Relaxed crystal structures

ScNbGe (P4/nmm), relaxed in PBEsol:
{"group": "P4/nmm", "origin": 2, "cell": {"a": 3.877, "c": 7.375}, "sites": [["Sc", "2c", 0.25, 0.25, 0.3525], ["Nb", "2a", 0.75, 0.25, 0], ["Ge", "2c", 0.25, 0.25, 0.7339]]}
